Relaxed structures from a DFT study of these cases:
- MoCl5 adsorbed on Si(100)-(2×1), with one H on each dimer atom
- the reaction MoCl5 → MoCl5* (in which the surface's Si-Si bond parts) on Si(100)-(2×1), with one H on each dimer atom
- the reaction Si-H* + MoCl5 → Si-MoCl4* + HCl on Si(100)-(2×1), with one H on each dimer atom
- the reaction MoCl5 → MoCl4* + Cl* (opening one of the surface's Si-Si bonds) on Si(100)-(2×1), with one H on each dimer atom
- the reaction Si-H* + MoCl5 → Si-Cl* + MoHCl4 on Si(100)-(2×1), with one H on each dimer atom

They can include metastable forms and reference structures, such as a clean host or a free molecule. Learned potentials proposed many of the starting structures, and made any amorphous part.

A slab (Cl5H24MoSi56, net moment 1 μB), relaxed in r2SCAN+rVV10 with the first 32 atoms held:
86
Lattice="10.8715 0 0 0 10.8715 0 0 0 30" pbc="T T F"
H 0.806 0.806 6.006
H 6.239 0.804 6
H 1.912 1.912 6.006
H 7.35 1.914 6
H 3.524 3.524 6.006
H 8.957 3.522 6
H 4.63 4.63 6.006
H 10.068 4.632 6
H 0.804 6.239 6
H 6.242 6.242 6.006
H 7.348 7.348 6.006
H 1.914 7.35 6
H 3.522 8.957 6
H 8.959 8.959 6.006
H 4.632 10.068 6
H 10.066 10.066 6.006
Si 0 0 6.928
Si 5.436 0 6.928
Si 2.718 2.718 6.928
Si 8.154 2.718 6.928
Si 0 5.436 6.928
Si 5.436 5.436 6.928
Si 2.718 8.154 6.928
Si 8.154 8.154 6.928
Si 4.077 1.359 8.287
Si 9.513 1.359 8.287
Si 1.359 4.077 8.287
Si 6.795 4.077 8.287
Si 4.077 6.795 8.287
Si 9.513 6.795 8.287
Si 1.359 9.513 8.287
Si 6.795 9.513 8.287
Si 8.131 0.023 9.646
Si 5.457 2.697 9.646
Si 10.849 2.74 9.641
Si 8.179 5.413 9.644
Si 2.693 5.461 9.644
Si 0.023 8.131 9.647
Si 5.414 8.177 9.641
Si 2.741 10.847 9.644
Si 1.362 1.363 10.916
Si 4.073 4.081 10.918
Si 6.791 6.792 10.915
Si 9.513 9.512 10.925
Si 6.795 1.359 11.084
Si 9.519 4.078 11.081
Si 1.358 6.796 11.089
Si 4.076 9.507 11.081
Si 0 0.01 12.235
Si 2.713 2.726 12.234
Si 5.428 5.441 12.234
Si 8.144 8.154 12.236
Si 8.157 2.725 12.478
Si 0.01 5.426 12.491
Si 2.728 8.144 12.491
Si 5.429 10.869 12.478
Si 9.593 1.301 13.726
Si 3.997 1.434 13.71
Si 1.442 4.001 13.747
Si 6.72 4.157 13.71
Si 4.153 6.711 13.747
Si 9.416 6.834 13.722
Si 6.853 9.433 13.726
Si 1.32 9.61 13.722
Si 10.315 8.711 14.79
Si 4.946 3.208 14.926
Si 8.625 10.401 14.937
Si 2.22 0.528 14.965
Si 0.506 2.216 14.965
Si 3.248 4.906 14.962
Si 7.627 5.933 14.965
Si 5.938 7.648 14.965
H 10.717 8.314 16.205
H 2.635 0.164 16.345
H 5.334 2.821 16.315
H 7.991 5.518 16.345
H 0.121 2.589 16.357
H 2.917 5.237 16.372
H 5.565 8.033 16.356
H 8.296 10.73 16.351
Cl 0.083 5.788 17.085
Cl 2.365 8.071 17.076
Mo 0.28 7.878 18.058
Cl 8.848 7.948 18.123
Cl 0.212 10.184 18.135
Cl 0.831 7.326 20.13

A slab (Cl5H24MoSi56, net moment 3 μB), relaxed in r2SCAN+rVV10 with the first 32 atoms held:
86
Lattice="10.8715 0 0 0 10.8715 0 0 0 30" pbc="T T F"
H 0.806 0.806 6.006
H 6.239 0.804 6
H 1.912 1.912 6.006
H 7.35 1.914 6
H 3.524 3.524 6.006
H 8.957 3.522 6
H 4.63 4.63 6.006
H 10.068 4.632 6
H 0.804 6.239 6
H 6.242 6.242 6.006
H 7.348 7.348 6.006
H 1.914 7.35 6
H 3.522 8.957 6
H 8.959 8.959 6.006
H 4.632 10.068 6
H 10.066 10.066 6.006
Si 0 0 6.928
Si 5.436 0 6.928
Si 2.718 2.718 6.928
Si 8.154 2.718 6.928
Si 0 5.436 6.928
Si 5.436 5.436 6.928
Si 2.718 8.154 6.928
Si 8.154 8.154 6.928
Si 4.077 1.359 8.287
Si 9.513 1.359 8.287
Si 1.359 4.077 8.287
Si 6.795 4.077 8.287
Si 4.077 6.795 8.287
Si 9.513 6.795 8.287
Si 1.359 9.513 8.287
Si 6.795 9.513 8.287
Si 8.131 0.023 9.645
Si 5.462 2.692 9.646
Si 10.865 2.734 9.641
Si 8.162 5.418 9.641
Si 2.693 5.461 9.646
Si 0.023 8.131 9.646
Si 5.42 8.161 9.641
Si 2.736 10.864 9.642
Si 4.077 4.077 10.917
Si 9.512 9.514 10.923
Si 1.379 1.378 10.951
Si 9.514 4.076 11.043
Si 6.777 6.775 10.951
Si 4.078 9.512 11.043
Si 6.797 1.357 11.089
Si 1.358 6.796 11.09
Si 0.001 0.008 12.238
Si 8.146 8.153 12.238
Si 2.743 2.755 12.282
Si 5.399 5.411 12.282
Si 8.187 2.724 12.459
Si 10.84 5.429 12.458
Si 2.725 8.185 12.458
Si 5.43 10.839 12.459
Si 9.592 1.283 13.737
Si 3.993 1.382 13.72
Si 1.387 4.015 13.73
Si 6.772 4.161 13.72
Si 4.139 6.767 13.73
Si 9.432 6.868 13.72
Si 6.871 9.434 13.737
Si 1.287 9.594 13.72
Si 5.61 2.544 14.948
Si 10.378 8.648 14.935
Si 8.675 10.35 14.947
Si 2.199 0.5 14.971
Si 0.504 2.211 14.965
Si 2.839 5.315 14.981
Si 7.654 5.955 14.971
Si 5.943 7.65 14.965
H 6.625 1.529 15.335
H 2.27 5.885 16.237
H 10.758 8.268 16.327
H 2.572 0.114 16.36
H 0.14 2.591 16.359
H 8.04 5.582 16.36
H 5.563 8.014 16.359
H 8.325 10.701 16.351
Cl 4.94 3.214 16.86
Cl 8.187 2.732 17.597
Cl 5.422 10.839 17.597
Mo 6.437 1.717 18.612
Cl 7.66 0.494 20.07
Cl 5.248 2.907 20.098

A slab (Cl5H24MoSi56, net moment 1 μB), relaxed in r2SCAN+rVV10 with the first 32 atoms held:
86
Lattice="10.8715 0 0 0 10.8715 0 0 0 30" pbc="T T F"
H 0.806 0.806 6.006
H 6.239 0.804 6
H 1.912 1.912 6.006
H 7.35 1.914 6
H 3.524 3.524 6.006
H 8.957 3.522 6
H 4.63 4.63 6.006
H 10.068 4.632 6
H 0.804 6.239 6
H 6.242 6.242 6.006
H 7.348 7.348 6.006
H 1.914 7.35 6
H 3.522 8.957 6
H 8.959 8.959 6.006
H 4.632 10.068 6
H 10.066 10.066 6.006
Si 0 0 6.928
Si 5.436 0 6.928
Si 2.718 2.718 6.928
Si 8.154 2.718 6.928
Si 0 5.436 6.928
Si 5.436 5.436 6.928
Si 2.718 8.154 6.928
Si 8.154 8.154 6.928
Si 4.077 1.359 8.287
Si 9.513 1.359 8.287
Si 1.359 4.077 8.287
Si 6.795 4.077 8.287
Si 4.077 6.795 8.287
Si 9.513 6.795 8.287
Si 1.359 9.513 8.287
Si 6.795 9.513 8.287
Si 8.131 0.025 9.644
Si 5.458 2.695 9.641
Si 10.849 2.741 9.647
Si 8.179 5.411 9.644
Si 2.693 5.459 9.644
Si 0.023 8.132 9.641
Si 5.414 8.176 9.646
Si 2.741 10.849 9.646
Si 1.359 1.36 10.925
Si 4.081 4.08 10.916
Si 6.798 6.791 10.918
Si 9.51 9.509 10.916
Si 6.795 1.365 11.081
Si 9.514 4.076 11.089
Si 1.353 6.795 11.081
Si 4.077 9.513 11.084
Si 2.728 2.718 12.236
Si 5.443 5.431 12.234
Si 8.159 8.146 12.235
Si 0.001 10.862 12.236
Si 5.442 0.003 12.479
Si 8.144 2.728 12.49
Si 10.862 5.446 12.49
Si 2.715 8.148 12.479
Si 9.552 1.262 13.721
Si 4.018 1.439 13.728
Si 1.456 4.038 13.722
Si 6.718 4.16 13.747
Si 4.152 6.715 13.711
Si 9.43 6.872 13.746
Si 6.875 9.438 13.711
Si 1.279 9.572 13.728
Si 0.555 2.163 14.791
Si 2.246 0.472 14.94
Si 5.928 7.662 14.928
Si 4.934 3.225 14.966
Si 3.245 4.939 14.965
Si 7.626 5.964 14.962
Si 10.365 8.656 14.966
Si 8.651 10.345 14.966
H 0.138 2.576 16.197
H 2.88 5.355 16.345
H 5.54 8.05 16.316
H 8.236 10.71 16.345
H 2.577 0.141 16.353
H 5.308 2.839 16.357
H 7.961 5.629 16.371
H 10.751 8.282 16.357
Cl 8.516 2.794 17.119
Cl 10.799 5.077 17.127
Cl 10.689 0.664 18.11
Cl 2.051 2.902 18.097
Mo 10.617 2.971 18.067
Cl 10.089 3.491 20.154

A slab (Cl5H24MoSi56, net moment 1 μB), relaxed in r2SCAN+rVV10 with the first 32 atoms held:
86
Lattice="10.8715 0 0 0 10.8715 0 0 0 30" pbc="T T F"
H 0.806 0.806 6.006
H 6.239 0.804 6
H 1.912 1.912 6.006
H 7.35 1.914 6
H 3.524 3.524 6.006
H 8.957 3.522 6
H 4.63 4.63 6.006
H 10.068 4.632 6
H 0.804 6.239 6
H 6.242 6.242 6.006
H 7.348 7.348 6.006
H 1.914 7.35 6
H 3.522 8.957 6
H 8.959 8.959 6.006
H 4.632 10.068 6
H 10.066 10.066 6.006
Si 0 0 6.928
Si 5.436 0 6.928
Si 2.718 2.718 6.928
Si 8.154 2.718 6.928
Si 0 5.436 6.928
Si 5.436 5.436 6.928
Si 2.718 8.154 6.928
Si 8.154 8.154 6.928
Si 4.077 1.359 8.287
Si 9.513 1.359 8.287
Si 1.359 4.077 8.287
Si 6.795 4.077 8.287
Si 4.077 6.795 8.287
Si 9.513 6.795 8.287
Si 1.359 9.513 8.287
Si 6.795 9.513 8.287
Si 8.132 0.023 9.647
Si 5.458 2.697 9.646
Si 8.179 5.414 9.65
Si 2.693 5.458 9.648
Si 0.023 8.127 9.647
Si 5.414 8.176 9.648
Si 2.739 10.851 9.648
Si 10.849 2.744 9.65
Si 1.361 1.365 10.923
Si 4.074 4.076 10.92
Si 6.799 6.797 10.923
Si 9.512 9.508 10.917
Si 6.801 1.367 11.081
Si 9.52 4.086 11.093
Si 1.348 6.782 11.088
Si 4.074 9.511 11.082
Si 2.714 2.728 12.249
Si 5.437 5.433 12.234
Si 8.161 8.149 12.246
Si -0.001 10.869 12.228
Si 5.439 0.006 12.479
Si 8.16 2.728 12.497
Si 10.87 5.435 12.531
Si 2.707 8.144 12.485
Si 9.596 1.283 13.72
Si 4.012 1.436 13.717
Si 6.723 4.164 13.734
Si 4.144 6.712 13.716
Si 6.869 9.446 13.715
Si 1.275 9.579 13.716
Si 1.439 3.995 13.773
Si 9.43 6.88 13.769
Si 2.234 0.479 14.931
Si 5.916 7.67 14.934
Si 8.651 10.382 14.948
Si 0.532 2.165 14.952
Si 4.943 3.218 14.956
Si 3.248 4.923 14.977
Si 7.61 5.972 14.97
Si 10.355 8.688 14.974
H 2.615 0.093 16.321
H 5.33 2.827 16.342
H 5.527 8.058 16.321
H 8.261 10.777 16.333
H 0.163 2.433 16.362
H 2.934 5.325 16.374
H 7.895 5.617 16.382
H 10.74 8.369 16.374
Cl 10.803 5.375 16.529
Cl 8.719 3.288 17.894
Cl 1.667 3.733 18.724
Mo 10.433 4.501 18.711
Cl 9.951 6.586 19.374
Cl 10.045 3.679 20.824

A slab (Cl5H24MoSi56, net moment 1 μB), relaxed in r2SCAN+rVV10 with the first 32 atoms held:
86
Lattice="10.8715 0 0 0 10.8715 0 0 0 30" pbc="T T F"
H 0.806 0.806 6.006
H 6.239 0.804 6
H 1.912 1.912 6.006
H 7.35 1.914 6
H 3.524 3.524 6.006
H 8.957 3.522 6
H 4.63 4.63 6.006
H 10.068 4.632 6
H 0.804 6.239 6
H 6.242 6.242 6.006
H 7.348 7.348 6.006
H 1.914 7.35 6
H 3.522 8.957 6
H 8.959 8.959 6.006
H 4.632 10.068 6
H 10.066 10.066 6.006
Si 0 0 6.928
Si 5.436 0 6.928
Si 2.718 2.718 6.928
Si 8.154 2.718 6.928
Si 0 5.436 6.928
Si 5.436 5.436 6.928
Si 2.718 8.154 6.928
Si 8.154 8.154 6.928
Si 4.077 1.359 8.287
Si 9.513 1.359 8.287
Si 1.359 4.077 8.287
Si 6.795 4.077 8.287
Si 4.077 6.795 8.287
Si 9.513 6.795 8.287
Si 1.359 9.513 8.287
Si 6.795 9.513 8.287
Si 8.131 0.021 9.646
Si 5.457 2.694 9.646
Si 10.85 2.74 9.648
Si 8.175 5.415 9.648
Si 2.696 5.462 9.647
Si 0.026 8.132 9.647
Si 5.411 8.177 9.651
Si 2.741 10.847 9.651
Si 1.358 1.356 10.925
Si 4.078 4.08 10.917
Si 6.791 6.795 10.924
Si 9.516 9.514 10.918
Si 6.784 1.348 11.081
Si 9.516 4.08 11.082
Si 1.374 6.81 11.086
Si 4.071 9.507 11.095
Si 2.722 2.72 12.235
Si 5.427 5.439 12.244
Si 8.154 8.158 12.235
Si 0.004 10.864 12.245
Si 8.146 2.711 12.475
Si 0.013 5.45 12.481
Si 2.722 8.158 12.533
Si 5.427 10.863 12.507
Si 9.575 1.283 13.711
Si 3.989 1.434 13.736
Si 1.444 4.018 13.715
Si 6.718 4.138 13.711
Si 9.452 6.88 13.713
Si 6.869 9.426 13.738
Si 4.164 6.714 13.768
Si 1.276 9.598 13.77
Si 0.475 2.249 14.924
Si 7.684 5.91 14.923
Si 2.169 0.56 14.962
Si 4.937 3.214 14.957
Si 3.233 4.911 14.977
Si 5.995 7.604 14.96
Si 10.344 8.668 14.976
Si 8.65 10.374 14.956
H 0.089 2.634 16.313
H 5.332 2.83 16.343
H 8.07 5.525 16.312
H 8.267 10.768 16.342
H 2.496 0.299 16.382
H 2.841 5.242 16.374
H 5.729 7.925 16.381
H 10.674 8.279 16.373
Cl 2.844 8.289 16.533
Cl 5.052 10.485 17.497
Mo 3.673 9.094 18.622
Cl 4.351 7.018 19.106
Cl 1.604 9.832 19.071
Cl 4.464 9.914 20.621

A slab (Cl5H24MoSi56, net moment 1 μB), relaxed in r2SCAN+rVV10 with the first 32 atoms held:
86
Lattice="10.8715 0 0 0 10.8715 0 0 0 30" pbc="T T F"
H 0.806 0.806 6.006
H 6.239 0.804 6
H 1.912 1.912 6.006
H 7.35 1.914 6
H 3.524 3.524 6.006
H 8.957 3.522 6
H 4.63 4.63 6.006
H 10.068 4.632 6
H 0.804 6.239 6
H 6.242 6.242 6.006
H 7.348 7.348 6.006
H 1.914 7.35 6
H 3.522 8.957 6
H 8.959 8.959 6.006
H 4.632 10.068 6
H 10.066 10.066 6.006
Si 0 0 6.928
Si 5.436 0 6.928
Si 2.718 2.718 6.928
Si 8.154 2.718 6.928
Si 0 5.436 6.928
Si 5.436 5.436 6.928
Si 2.718 8.154 6.928
Si 8.154 8.154 6.928
Si 4.077 1.359 8.287
Si 9.513 1.359 8.287
Si 1.359 4.077 8.287
Si 6.795 4.077 8.287
Si 4.077 6.795 8.287
Si 9.513 6.795 8.287
Si 1.359 9.513 8.287
Si 6.795 9.513 8.287
Si 8.132 0.023 9.648
Si 5.46 2.695 9.646
Si 10.848 2.742 9.645
Si 8.174 5.413 9.641
Si 2.695 5.46 9.647
Si 0.024 8.132 9.645
Si 5.412 8.177 9.645
Si 2.742 10.846 9.64
Si 1.355 1.349 10.911
Si 4.08 4.079 10.921
Si 6.798 6.797 10.918
Si 9.516 9.512 10.921
Si 6.795 1.361 11.088
Si 9.508 4.08 11.081
Si 1.361 6.798 11.087
Si 4.074 9.514 11.083
Si 2.723 2.7 12.221
Si 5.442 5.438 12.24
Si 8.161 8.148 12.237
Si 0.003 10.869 12.241
Si 8.156 2.721 12.489
Si 10.86 5.446 12.48
Si 2.71 8.167 12.494
Si 5.435 10.867 12.486
Si 9.593 1.287 13.726
Si 3.997 1.425 13.729
Si 1.406 3.977 13.687
Si 6.729 4.161 13.736
Si 4.174 6.759 13.728
Si 9.436 6.872 13.744
Si 6.875 9.434 13.717
Si 1.277 9.593 13.749
Si 3.256 4.889 14.793
Si 4.95 3.201 14.949
Si 8.653 10.374 14.941
Si 2.208 0.513 14.966
Si 0.503 2.214 14.962
Si 7.656 5.941 14.975
Si 5.967 7.655 14.973
Si 10.352 8.669 14.965
H 2.668 5.277 16.142
H 0.112 2.622 16.341
H 8.265 10.757 16.33
H 2.594 0.142 16.358
H 5.288 2.86 16.357
H 8.04 5.557 16.362
H 5.604 8.086 16.35
H 10.694 8.307 16.369
Cl 2.692 7.78 16.956
Cl 0.321 5.703 17.691
Mo 2.63 5.752 18.016
Cl 2.645 3.472 18.07
Cl 4.959 5.744 18.064
Cl 2.432 6.308 20.18

A slab (Cl4H23MoSi56, net moment 1 μB), relaxed in r2SCAN+rVV10 with the first 32 atoms held:
84
Lattice="10.8715 0 0 0 10.8715 0 0 0 30" pbc="T T F"
H 0.806 0.806 6.006
H 6.239 0.804 6
H 1.912 1.912 6.006
H 7.35 1.914 6
H 3.524 3.524 6.006
H 8.957 3.522 6
H 4.63 4.63 6.006
H 10.068 4.632 6
H 0.804 6.239 6
H 6.242 6.242 6.006
H 7.348 7.348 6.006
H 1.914 7.35 6
H 3.522 8.957 6
H 8.959 8.959 6.006
H 4.632 10.068 6
H 10.066 10.066 6.006
Si 0 0 6.928
Si 5.436 0 6.928
Si 2.718 2.718 6.928
Si 8.154 2.718 6.928
Si 0 5.436 6.928
Si 5.436 5.436 6.928
Si 2.718 8.154 6.928
Si 8.154 8.154 6.928
Si 4.077 1.359 8.287
Si 9.513 1.359 8.287
Si 1.359 4.077 8.287
Si 6.795 4.077 8.287
Si 4.077 6.795 8.287
Si 9.513 6.795 8.287
Si 1.359 9.513 8.287
Si 6.795 9.513 8.287
Si 8.13 0.02 9.643
Si 5.458 2.694 9.644
Si 10.849 2.747 9.642
Si 8.178 5.416 9.645
Si 2.691 5.46 9.643
Si 0.023 8.129 9.646
Si 5.417 8.177 9.645
Si 2.743 10.846 9.643
Si 1.362 1.365 10.909
Si 4.073 4.078 10.914
Si 6.797 6.793 10.925
Si 9.512 9.511 10.92
Si 6.793 1.352 11.081
Si 9.517 4.086 11.086
Si 1.359 6.796 11.089
Si 4.074 9.503 11.083
Si 0.002 0.007 12.219
Si 2.715 2.719 12.232
Si 5.424 5.441 12.229
Si 8.153 8.163 12.252
Si 8.155 2.72 12.467
Si 0.011 5.44 12.506
Si 2.723 8.142 12.493
Si 5.43 10.861 12.482
Si 9.59 1.292 13.706
Si 3.997 1.426 13.715
Si 1.442 3.995 13.741
Si 6.717 4.149 13.694
Si 4.149 6.705 13.747
Si 6.852 9.425 13.743
Si 1.295 9.603 13.703
Si 9.421 6.854 13.753
Si 2.208 0.512 14.946
Si 0.501 2.206 14.946
Si 4.952 3.199 14.925
Si 10.355 8.729 14.92
Si 8.625 10.408 14.937
Si 3.249 4.892 14.957
Si 7.625 5.915 14.957
Si 5.934 7.63 14.972
H 2.585 0.144 16.34
H 0.112 2.567 16.341
H 5.346 2.819 16.313
H 7.992 5.449 16.322
H 8.284 10.812 16.328
H 2.903 5.193 16.373
H 5.552 8.007 16.361
Cl 2.248 7.946 16.533
Mo 0.02 7.842 17.189
Cl 0.026 5.602 17.276
Cl 8.625 8.017 17.615
Cl 0.43 9.483 18.674
